Relaxed surfaces of Pd2Mg (Pnma)

Miller indices refer to the conventional cell with roughly a = 5.4 Å, b = 4.2 Å, c = 8.0 Å. A slab's termination, or an adsorbate's site, needn't be the most stable one. Unless it was free, the lattice is the bulk crystal's, which may come from another functional.

A (210) slab (16 Mg and 32 Pd atoms), relaxed in RPBE:
48
Lattice="8.2767 0 0 0 10.1282 0 0 0 21.804" pbc="T T F"
Mg 3.344 1.196 7.237
Pd 1.935 3.731 7.232
Mg 0.794 6.26 7.237
Pd 2.204 8.795 7.232
Pd 0.612 1.087 7.365
Pd 3.526 6.151 7.365
Mg 7.456 3.409 7.577
Pd 4.74 3.525 7.613
Mg 4.959 8.473 7.577
Pd 7.675 8.59 7.613
Pd 6.071 0.9 7.664
Pd 6.344 5.965 7.664
Pd 2.176 2.183 9.503
Pd 1.962 7.247 9.503
Pd 0.587 4.678 9.577
Mg 3.305 4.676 9.582
Mg 0.833 9.74 9.582
Pd 3.551 9.743 9.577
Mg 4.949 1.92 9.934
Pd 7.662 1.941 9.892
Pd 4.753 7.005 9.892
Mg 7.466 6.984 9.934
Pd 6.11 4.411 9.975
Pd 6.305 9.475 9.975
Pd 1.972 0.653 11.829
Pd 2.167 5.717 11.829
Mg 0.811 3.144 11.87
Pd 3.523 3.123 11.912
Pd 0.615 8.188 11.912
Mg 3.327 8.208 11.87
Pd 4.726 0.386 12.227
Mg 7.444 0.388 12.222
Pd 7.689 5.45 12.227
Mg 4.971 5.452 12.222
Pd 6.315 2.881 12.301
Pd 6.1 7.945 12.301
Pd 1.933 4.164 14.14
Pd 2.206 9.228 14.14
Pd 0.602 1.539 14.191
Mg 3.318 1.656 14.227
Pd 3.536 6.603 14.191
Mg 0.82 6.72 14.227
Pd 4.75 3.977 14.439
Pd 7.665 9.041 14.439
Pd 6.073 1.333 14.572
Mg 7.482 3.868 14.567
Pd 6.342 6.397 14.572
Mg 4.933 8.932 14.567

A (210) slab with H added as an adsorbate (1 H, 16 Mg and 32 Pd atoms), relaxed in RPBE with the first 24 atoms held:
49
Lattice="8.2767 0 0 0 10.1282 0 0 0 21.804" pbc="T T F"
Mg 3.344 1.196 5.987
Pd 1.935 3.731 5.982
Mg 0.794 6.26 5.987
Pd 2.204 8.795 5.982
Pd 0.612 1.087 6.115
Pd 3.526 6.151 6.115
Mg 7.456 3.409 6.327
Mg 4.959 8.473 6.327
Pd 6.071 0.9 6.414
Pd 4.74 3.525 6.363
Pd 6.344 5.965 6.414
Pd 7.675 8.59 6.363
Pd 2.176 2.183 8.253
Pd 0.587 4.678 8.327
Mg 3.305 4.676 8.332
Pd 1.962 7.247 8.253
Mg 0.833 9.74 8.332
Pd 3.551 9.743 8.327
Pd 7.662 1.941 8.642
Pd 4.753 7.005 8.642
Mg 4.949 1.92 8.684
Pd 6.11 4.411 8.725
Mg 7.466 6.984 8.684
Pd 6.305 9.475 8.725
Pd 1.966 0.653 10.575
Mg 0.812 3.144 10.619
Pd 2.17 5.726 10.579
Mg 3.334 8.214 10.611
Pd 3.525 3.12 10.659
Pd 0.619 8.179 10.664
Pd 4.723 0.393 10.977
Mg 7.441 0.383 10.966
Pd 6.316 2.88 11.049
Mg 4.968 5.452 10.989
Pd 7.697 5.45 10.981
Pd 6.113 7.951 11.048
Pd 0.578 1.538 12.935
Pd 1.91 4.16 12.89
Pd 2.188 9.218 12.877
Mg 3.291 1.651 12.963
Pd 3.518 6.602 12.995
Mg 0.808 6.718 12.979
Pd 4.754 3.984 13.237
Pd 7.655 9.035 13.185
Pd 6.047 1.34 13.313
Mg 7.466 3.877 13.322
Mg 4.922 8.928 13.315
Pd 6.319 6.422 13.358
H 4.745 5.636 14.003

A (210) slab with H added as an adsorbate (1 H, 16 Mg and 32 Pd atoms), relaxed in RPBE with the first 24 atoms held:
49
Lattice="8.2767 0 0 0 10.1282 0 0 0 21.804" pbc="T T F"
Mg 3.344 1.196 5.987
Pd 1.935 3.731 5.982
Mg 0.794 6.26 5.987
Pd 2.204 8.795 5.982
Pd 0.612 1.087 6.115
Pd 3.526 6.151 6.115
Mg 7.456 3.409 6.327
Mg 4.959 8.473 6.327
Pd 6.071 0.9 6.414
Pd 4.74 3.525 6.363
Pd 6.344 5.965 6.414
Pd 7.675 8.59 6.363
Pd 2.176 2.183 8.253
Pd 0.587 4.678 8.327
Mg 3.305 4.676 8.332
Pd 1.962 7.247 8.253
Mg 0.833 9.74 8.332
Pd 3.551 9.743 8.327
Pd 7.662 1.941 8.642
Pd 4.753 7.005 8.642
Mg 4.949 1.92 8.684
Pd 6.11 4.411 8.725
Mg 7.466 6.984 8.684
Pd 6.305 9.475 8.725
Pd 1.966 0.662 10.576
Mg 0.808 3.163 10.599
Pd 2.17 5.724 10.575
Mg 3.328 8.211 10.609
Pd 3.522 3.124 10.662
Pd 0.617 8.191 10.655
Pd 4.72 0.379 10.989
Mg 7.44 0.398 10.984
Mg 4.975 5.453 10.966
Pd 7.69 5.466 10.981
Pd 6.315 2.886 11.06
Pd 6.094 7.952 11.052
Pd 1.926 4.168 12.875
Pd 3.547 6.623 12.922
Pd 2.234 9.231 12.937
Pd 0.625 1.576 12.982
Mg 3.339 1.668 12.976
Mg 0.836 6.717 12.975
Pd 4.742 3.992 13.19
Pd 7.673 9.018 13.199
Pd 6.069 1.344 13.34
Mg 7.467 3.892 13.325
Pd 6.34 6.418 13.32
Mg 4.947 8.941 13.332
H 0.755 10.074 13.737

A (210) slab with H added as an adsorbate (1 H, 16 Mg and 32 Pd atoms), relaxed in RPBE with the first 24 atoms held:
49
Lattice="8.2767 0 0 0 10.1282 0 0 0 21.804" pbc="T T F"
Mg 3.344 1.196 5.987
Pd 1.935 3.731 5.982
Mg 0.794 6.26 5.987
Pd 2.204 8.795 5.982
Pd 0.612 1.087 6.115
Pd 3.526 6.151 6.115
Mg 7.456 3.409 6.327
Mg 4.959 8.473 6.327
Pd 6.071 0.9 6.414
Pd 4.74 3.525 6.363
Pd 6.344 5.965 6.414
Pd 7.675 8.59 6.363
Pd 2.176 2.183 8.253
Pd 0.587 4.678 8.327
Mg 3.305 4.676 8.332
Pd 1.962 7.247 8.253
Mg 0.833 9.74 8.332
Pd 3.551 9.743 8.327
Pd 7.662 1.941 8.642
Pd 4.753 7.005 8.642
Mg 4.949 1.92 8.684
Pd 6.11 4.411 8.725
Mg 7.466 6.984 8.684
Pd 6.305 9.475 8.725
Pd 1.949 0.652 10.582
Mg 0.809 3.138 10.624
Pd 2.167 5.712 10.588
Mg 3.323 8.201 10.617
Pd 3.518 3.119 10.655
Pd 0.614 8.187 10.655
Pd 4.709 0.386 10.974
Mg 7.438 0.394 10.972
Pd 6.308 2.874 11.042
Pd 7.688 5.444 10.973
Mg 4.97 5.451 10.964
Pd 6.096 7.946 11.045
Pd 1.912 4.152 12.926
Pd 3.53 6.579 12.937
Pd 2.202 9.211 12.885
Mg 3.295 1.654 12.977
Mg 0.814 6.729 12.963
Pd 0.6 1.523 13.064
Pd 4.75 3.971 13.172
Pd 7.659 9.05 13.175
Pd 6.037 1.314 13.313
Mg 7.458 3.867 13.305
Pd 6.336 6.405 13.318
Mg 4.921 8.918 13.319
H 1.164 2.946 13.964

A (210) slab with CO added as an adsorbate (1 C, 16 Mg, 1 O and 32 Pd atoms), relaxed in RPBE with the first 24 atoms held:
50
Lattice="8.2767 0 0 0 10.1282 0 0 0 21.804" pbc="T T F"
Mg 3.344 1.196 5.987
Pd 1.935 3.731 5.982
Mg 0.794 6.26 5.987
Pd 2.204 8.795 5.982
Pd 0.612 1.087 6.115
Pd 3.526 6.151 6.115
Mg 7.456 3.409 6.327
Mg 4.959 8.473 6.327
Pd 6.071 0.9 6.414
Pd 4.74 3.525 6.363
Pd 6.344 5.965 6.414
Pd 7.675 8.59 6.363
Pd 2.176 2.183 8.253
Pd 0.587 4.678 8.327
Mg 3.305 4.676 8.332
Pd 1.962 7.247 8.253
Mg 0.833 9.74 8.332
Pd 3.551 9.743 8.327
Pd 7.662 1.941 8.642
Pd 4.753 7.005 8.642
Mg 4.949 1.92 8.684
Pd 6.11 4.411 8.725
Mg 7.466 6.984 8.684
Pd 6.305 9.475 8.725
Pd 1.966 0.651 10.575
Mg 0.806 3.137 10.611
Pd 2.176 5.73 10.599
Mg 3.334 8.213 10.607
Pd 3.519 3.126 10.675
Pd 0.618 8.176 10.66
Pd 4.721 0.389 10.971
Mg 7.439 0.382 10.963
Pd 7.692 5.446 10.995
Mg 4.965 5.453 10.977
Pd 6.116 7.943 11.048
Pd 6.307 2.884 11.05
Pd 0.584 1.502 12.938
Pd 1.889 4.131 12.876
Pd 2.193 9.194 12.876
Mg 3.294 1.637 12.966
Mg 0.801 6.71 12.974
Pd 3.514 6.551 13.057
Pd 7.648 9.021 13.183
Pd 6.053 1.326 13.31
Mg 7.48 3.835 13.316
Pd 4.751 3.995 13.264
Mg 4.915 8.932 13.297
Pd 6.282 6.387 13.384
C 4.724 5.625 14.592
O 4.566 5.641 15.77

A (210) slab with CO added as an adsorbate (1 C, 16 Mg, 1 O and 32 Pd atoms), relaxed in RPBE with the first 24 atoms held:
50
Lattice="8.2767 0 0 0 10.1282 0 0 0 21.804" pbc="T T F"
Mg 3.344 1.196 5.987
Pd 1.935 3.731 5.982
Mg 0.794 6.26 5.987
Pd 2.204 8.795 5.982
Pd 0.612 1.087 6.115
Pd 3.526 6.151 6.115
Mg 7.456 3.409 6.327
Mg 4.959 8.473 6.327
Pd 6.071 0.9 6.414
Pd 4.74 3.525 6.363
Pd 6.344 5.965 6.414
Pd 7.675 8.59 6.363
Pd 2.176 2.183 8.253
Pd 0.587 4.678 8.327
Mg 3.305 4.676 8.332
Pd 1.962 7.247 8.253
Mg 0.833 9.74 8.332
Pd 3.551 9.743 8.327
Pd 7.662 1.941 8.642
Pd 4.753 7.005 8.642
Mg 4.949 1.92 8.684
Pd 6.11 4.411 8.725
Mg 7.466 6.984 8.684
Pd 6.305 9.475 8.725
Pd 1.966 0.661 10.568
Mg 0.801 3.156 10.615
Pd 2.146 5.721 10.571
Mg 3.318 8.21 10.611
Pd 3.516 3.123 10.654
Pd 0.597 8.194 10.653
Pd 4.722 0.377 10.976
Mg 7.437 0.393 10.964
Pd 6.311 2.887 11.045
Mg 4.955 5.443 10.952
Pd 7.663 5.473 11.017
Pd 6.098 7.903 11.097
Pd 0.598 1.555 12.929
Pd 1.921 4.183 12.876
Pd 3.539 6.619 12.904
Pd 2.207 9.254 12.881
Mg 3.314 1.672 12.966
Mg 0.842 6.747 12.96
Pd 4.738 3.979 13.17
Pd 7.678 9.074 13.179
Pd 6.071 1.343 13.32
Mg 7.479 3.875 13.305
Mg 4.928 8.963 13.306
Pd 6.351 6.445 13.497
C 6.244 6.17 15.381
O 6.182 6.075 16.534
